Relaxed crystal structures

Ti2HgC (P63/mmc), relaxed in r2SCAN:
{"group": "P6_3/mmc", "cell": {"a": 3.111, "c": 14.049}, "sites": [["Ti", "4f", "1/3", "2/3", 0.5802], ["Hg", "2c", "1/3", "2/3", 0.25], ["C", "2a", 0, 0, 0]]}

Ti2CuC (P63/mmc), relaxed in r2SCAN:
{"group": "P6_3/mmc", "cell": {"a": 3.014, "c": 13.131}, "sites": [["Ti", "4f", "1/3", "2/3", 0.5904], ["Cu", "2c", "1/3", "2/3", 0.25], ["C", "2a", 0, 0, 0]]}

Ti2AuC (P63/mmc), relaxed in r2SCAN:
{"group": "P6_3/mmc", "cell": {"a": 3.062, "c": 13.64}, "sites": [["Ti", "4f", "1/3", "2/3", 0.5855], ["Au", "2c", "1/3", "2/3", 0.25], ["C", "2a", 0, 0, 0]]}

Ti2AgC (P63/mmc), relaxed in r2SCAN:
{"group": "P6_3/mmc", "cell": {"a": 3.042, "c": 14.092}, "sites": [["Ti", "4f", "1/3", "2/3", 0.582], ["Ag", "2c", "1/3", "2/3", 0.25], ["C", "2a", 0, 0, 0]]}

Ti2CBi (P63/mmc), relaxed in r2SCAN:
{"group": "P6_3/mmc", "cell": {"a": 3.288, "c": 13.584}, "sites": [["Ti", "4f", "1/3", "2/3", 0.5764], ["Bi", "2c", "1/3", "2/3", 0.25], ["C", "2a", 0, 0, 0]]}

Ti2CdC (P63/mmc), relaxed in r2SCAN:
{"group": "P6_3/mmc", "cell": {"a": 3.087, "c": 14.458}, "sites": [["Ti", "4f", "1/3", "2/3", 0.578], ["Cd", "2c", "1/3", "2/3", 0.25], ["C", "2a", 0, 0, 0]]}

LiTi2C (P63/mmc), relaxed in r2SCAN:
{"group": "P6_3/mmc", "cell": {"a": 3.051, "c": 15.28}, "sites": [["Ti", "4f", "1/3", "2/3", 0.5747], ["Li", "2c", "1/3", "2/3", 0.25], ["C", "2a", 0, 0, 0]]}

Ti2PtC (P63/mmc), relaxed in r2SCAN:
{"group": "P6_3/mmc", "cell": {"a": 3.006, "c": 13.352}, "sites": [["Ti", "4f", "1/3", "2/3", 0.5901], ["Pt", "2c", "1/3", "2/3", 0.25], ["C", "2a", 0, 0, 0]]}
